Relaxed structures from a DFT study of interstitial C at the Σ3 (111)[1-10] symmetric tilt grain boundary in bcc Mo; one C atom per 0.17 nm² of boundary, pulled along its normal at 0 K with the lateral lattice held, 30-site bicrystal 4.5 Å across at its narrowest with boundaries 14 Å apart

They can include metastable forms, forms that only their symmetry keeps from distorting, and reference structures, such as a clean host or a free molecule. Many lattices were held, and may come from another functional. Learned potentials proposed many of the starting structures, and made any amorphous part.

A periodic cell (30 Mo atoms), relaxed in RPBE with the lattice held, which leaves a tensile stress of 8.0 GPa along z:
30
Lattice="4.4933 0 0 2.2466 3.8913 0 0 0 28.8862" pbc="T T T"
Mo 3.365 1.939 0.008
Mo 1.119 0.646 1.273
Mo 5.612 3.241 2.06
Mo 3.366 1.944 3
Mo 1.119 0.648 3.954
Mo 5.613 3.243 4.873
Mo 3.366 1.946 5.812
Mo 1.12 0.649 6.757
Mo 5.614 3.243 7.702
Mo 3.367 1.946 8.647
Mo 1.12 0.649 9.586
Mo 5.614 3.243 10.505
Mo 3.367 1.946 11.459
Mo 1.12 0.648 12.398
Mo 5.613 3.242 13.185
Mo 3.367 1.941 14.451
Mo 5.614 3.233 15.717
Mo 1.12 0.639 16.503
Mo 3.367 1.935 17.442
Mo 5.613 3.232 18.396
Mo 1.119 0.637 19.316
Mo 3.365 1.934 20.255
Mo 5.612 3.231 21.2
Mo 1.118 0.637 22.145
Mo 3.365 1.934 23.09
Mo 5.612 3.231 24.029
Mo 1.118 0.637 24.948
Mo 3.365 1.934 25.902
Mo 5.612 3.232 26.842
Mo 1.118 0.638 27.628

A periodic cell (30 Mo atoms), relaxed in RPBE with the lattice held, which leaves a tensile stress of 15.1 GPa along z:
30
Lattice="4.4933 0 0 2.2466 3.8913 0 0 0 29.7276" pbc="T T T"
Mo 3.368 1.934 0.003
Mo 1.123 0.638 1.301
Mo 5.617 3.232 2.157
Mo 3.37 1.935 3.11
Mo 1.124 0.638 4.073
Mo 5.617 3.232 5.022
Mo 3.371 1.935 5.986
Mo 1.124 0.637 6.948
Mo 5.618 3.232 7.922
Mo 3.371 1.934 8.884
Mo 1.125 0.637 9.848
Mo 5.618 3.231 10.797
Mo 3.372 1.934 11.76
Mo 1.124 0.637 12.713
Mo 5.619 3.23 13.569
Mo 3.368 1.934 14.867
Mo 5.611 3.232 16.165
Mo 1.119 0.638 17.021
Mo 3.365 1.935 17.974
Mo 5.612 3.232 18.937
Mo 1.119 0.638 19.886
Mo 3.365 1.935 20.85
Mo 5.612 3.232 21.811
Mo 1.119 0.638 22.786
Mo 3.365 1.935 23.748
Mo 5.612 3.232 24.712
Mo 1.119 0.637 25.661
Mo 3.366 1.935 26.624
Mo 5.613 3.232 27.576
Mo 1.12 0.637 28.434

A periodic cell (30 Mo atoms), relaxed in RPBE with the lattice held, which leaves a tensile stress of 20.8 GPa along z:
30
Lattice="4.4933 0 0 2.2466 3.8913 0 0 0 30.5689" pbc="T T T"
Mo 3.365 1.934 0.005
Mo 1.12 0.638 1.334
Mo 5.614 3.232 2.25
Mo 3.366 1.935 3.23
Mo 1.12 0.638 4.202
Mo 5.613 3.233 5.183
Mo 3.366 1.935 6.163
Mo 1.119 0.639 7.15
Mo 5.614 3.233 8.143
Mo 3.366 1.936 9.131
Mo 1.12 0.638 10.111
Mo 5.613 3.233 11.092
Mo 3.367 1.936 12.063
Mo 1.12 0.639 13.044
Mo 5.614 3.232 13.959
Mo 3.366 1.934 15.29
Mo 5.612 3.232 16.619
Mo 1.119 0.638 17.535
Mo 3.366 1.934 18.515
Mo 5.612 3.232 19.486
Mo 1.119 0.637 20.467
Mo 3.366 1.934 21.447
Mo 5.612 3.231 22.434
Mo 1.119 0.636 23.428
Mo 3.365 1.934 24.415
Mo 5.612 3.231 25.395
Mo 1.119 0.637 26.376
Mo 3.365 1.933 27.348
Mo 5.612 3.231 28.328
Mo 1.118 0.637 29.243

A periodic cell (30 Mo atoms), relaxed in RPBE with the lattice held, which leaves a tensile stress of 25.4 GPa along z:
30
Lattice="4.4933 0 0 2.2466 3.8913 0 0 0 31.4103" pbc="T T T"
Mo 3.365 1.941 -0.001
Mo 1.119 0.643 1.363
Mo 5.612 3.236 2.335
Mo 3.365 1.94 3.343
Mo 1.118 0.642 4.326
Mo 5.611 3.237 5.337
Mo 3.365 1.939 6.331
Mo 1.118 0.642 7.349
Mo 5.611 3.237 8.356
Mo 3.364 1.939 9.374
Mo 1.117 0.642 10.368
Mo 5.61 3.236 11.379
Mo 3.363 1.939 12.362
Mo 1.117 0.641 13.37
Mo 5.61 3.236 14.343
Mo 3.361 1.94 15.705
Mo 5.608 3.239 17.069
Mo 1.115 0.645 18.04
Mo 3.361 1.942 19.048
Mo 5.608 3.238 20.032
Mo 1.115 0.644 21.043
Mo 3.361 1.941 22.037
Mo 5.609 3.239 23.055
Mo 1.115 0.644 24.062
Mo 3.362 1.941 25.08
Mo 5.609 3.238 26.074
Mo 1.116 0.644 27.084
Mo 3.363 1.941 28.068
Mo 5.609 3.237 29.076
Mo 1.116 0.644 30.049

A periodic cell (30 Mo atoms), relaxed in RPBE with the lattice held, which leaves a tensile stress of 29.2 GPa along z:
30
Lattice="4.4933 0 0 2.2466 3.8913 0 0 0 32.2516" pbc="T T T"
Mo 3.362 1.938 -0.003
Mo 1.114 0.641 1.396
Mo 5.606 3.235 2.423
Mo 3.36 1.938 3.455
Mo 1.114 0.641 4.455
Mo 5.607 3.236 5.492
Mo 3.36 1.939 6.503
Mo 1.113 0.641 7.55
Mo 5.606 3.236 8.575
Mo 3.36 1.939 9.622
Mo 1.113 0.642 10.633
Mo 5.606 3.236 11.67
Mo 3.359 1.939 12.67
Mo 1.113 0.642 13.702
Mo 5.606 3.236 14.731
Mo 3.36 1.936 16.127
Mo 5.605 3.235 17.52
Mo 1.112 0.641 18.55
Mo 3.359 1.937 19.581
Mo 5.605 3.234 20.583
Mo 1.112 0.64 21.618
Mo 3.359 1.937 22.63
Mo 5.605 3.234 23.676
Mo 1.111 0.64 24.702
Mo 3.358 1.936 25.747
Mo 5.605 3.234 26.759
Mo 1.111 0.64 27.794
Mo 3.358 1.938 28.796
Mo 5.604 3.234 29.826
Mo 1.112 0.641 30.858

A periodic cell (30 Mo atoms), relaxed in RPBE with the lattice held, which leaves a tensile stress of 32.0 GPa along z:
30
Lattice="4.4933 0 0 2.2466 3.8913 0 0 0 33.093" pbc="T T T"
Mo 3.37 1.939 0.002
Mo 1.12 0.646 1.424
Mo 5.612 3.241 2.508
Mo 3.366 1.944 3.56
Mo 1.12 0.646 4.584
Mo 5.613 3.241 5.644
Mo 3.366 1.944 6.675
Mo 1.12 0.646 7.75
Mo 5.613 3.241 8.794
Mo 3.366 1.944 9.869
Mo 1.12 0.647 10.9
Mo 5.613 3.241 11.96
Mo 3.367 1.944 12.983
Mo 1.12 0.647 14.036
Mo 5.614 3.242 15.119
Mo 3.369 1.946 16.545
Mo 5.614 3.242 17.971
Mo 1.12 0.647 19.054
Mo 3.367 1.945 20.107
Mo 5.614 3.242 21.129
Mo 1.12 0.647 22.191
Mo 3.367 1.945 23.221
Mo 5.614 3.242 24.297
Mo 1.12 0.648 25.34
Mo 3.366 1.945 26.417
Mo 5.613 3.242 27.447
Mo 1.12 0.647 28.508
Mo 3.366 1.944 29.53
Mo 5.612 3.241 30.583
Mo 1.119 0.647 31.665

A periodic cell (30 Mo atoms), relaxed in RPBE with the lattice held, which leaves a tensile stress of 34.0 GPa along z:
30
Lattice="4.4933 0 0 2.2466 3.8913 0 0 0 33.9343" pbc="T T T"
Mo 3.324 1.95 0.002
Mo 1.114 0.649 1.451
Mo 5.615 3.24 2.59
Mo 3.364 1.945 3.668
Mo 1.116 0.647 4.719
Mo 5.61 3.243 5.805
Mo 3.365 1.944 6.851
Mo 1.118 0.648 7.95
Mo 5.612 3.242 9.006
Mo 3.365 1.944 10.106
Mo 1.117 0.646 11.151
Mo 5.61 3.241 12.239
Mo 3.364 1.943 13.287
Mo 1.12 0.648 14.367
Mo 5.61 3.24 15.502
Mo 3.335 1.942 16.977
Mo 5.609 3.243 18.418
Mo 1.12 0.649 19.556
Mo 3.363 1.946 20.634
Mo 5.609 3.243 21.685
Mo 1.116 0.649 22.769
Mo 3.364 1.946 23.817
Mo 5.61 3.244 24.915
Mo 1.117 0.648 25.972
Mo 3.364 1.947 27.07
Mo 5.609 3.243 28.116
Mo 1.115 0.649 29.203
Mo 3.362 1.945 30.254
Mo 5.613 3.242 31.332
Mo 1.115 0.648 32.47
